Crystal record: Zr4NiPtGe2Si2 (Cm)

This crystal was derived from Zr2NiGeSi (C2/m; itself a constructed crystal) by replacing 50% of the Ni by Pt in an ordered pattern.

Method
r2SCAN: meta-GGA DFT, gave the structure
HSE06: hybrid DFT, relaxed for itself
PET-OMat-S: machine-learned potential, relaxed for itself

Computing times, on virtual CPUs of a shared AMD EPYC server
Method | k-points | One run
r2SCAN | 10×10×4 | 4.1 min on 1 CPU
r2SCAN+rVV10 | 10×10×4 | 2.7 min on 1 CPU
HSE06 | 10×10×4 | 4.5 min on 12 CPUs
PET-OMat-S | n/a | under 1 s on 1 CPU
One run is the wall time to compute the 10-atom cell from scratch, at fixed geometry with those k-points, plus any analysis of its bands, orbitals and charges, which differs between methods.

The properties listed below are for a state with no moment on Ni. HSE06 tends to make a metal's bands too wide and its moments too large, so a GGA is often nearer to measurement. The density of states is a broadened average over interpolated bands, and can be 20% or more from the value at the Fermi level itself.

Structure
data_Zr4NiPtGe2Si2
_symmetry_space_group_name_H-M 'Cm'
_symmetry_Int_Tables_number 8
_cell_length_a 10.194
_cell_length_b 3.926
_cell_length_c 9.618
_cell_angle_alpha 90
_cell_angle_beta 118.24
_cell_angle_gamma 90
loop_
_atom_site_label
_atom_site_fract_x
_atom_site_fract_y
_atom_site_fract_z
Si1 0.3581 0 0.4279
Si2 0.6269 0 0.5595
Pt1 0.277 0 0.6327
Ni1 0.7226 0 0.3706
Ge1 0.4817 0 0.1221
Ge2 0.5313 0 0.8867
Zr1 0.9924 0 0.3238
Zr2 0.007 0 0.6773
Zr3 0.1923 0 0.1063
Zr4 0.8107 0 0.8931

Stability
At 0 K, PBEsol in a DFT program finds no imaginary vibration at the zone centre. Its r2SCAN energy of mixing from Zr2NiGeSi and Zr2PtGeSi in the C2/m structure is +5 meV/atom.

Properties
Property | Method and value
Formation energy (eV/atom) | r2SCAN gives −0.982, HSE06 gives −1.038, PET-OMat-S gives −0.927
Volume per atom (Å³) | r2SCAN gives 16.95, HSE06 gives 16.83, PET-OMat-S gives 17.14
Bulk modulus (GPa) | r2SCAN gives 162, PET-OMat-S gives 149
Density of states within 0.4 eV of E_F (states/eV per atom) | r2SCAN gives 0.46, HSE06 gives 0.36

It has no band gap in r2SCAN. It has none in HSE06 either.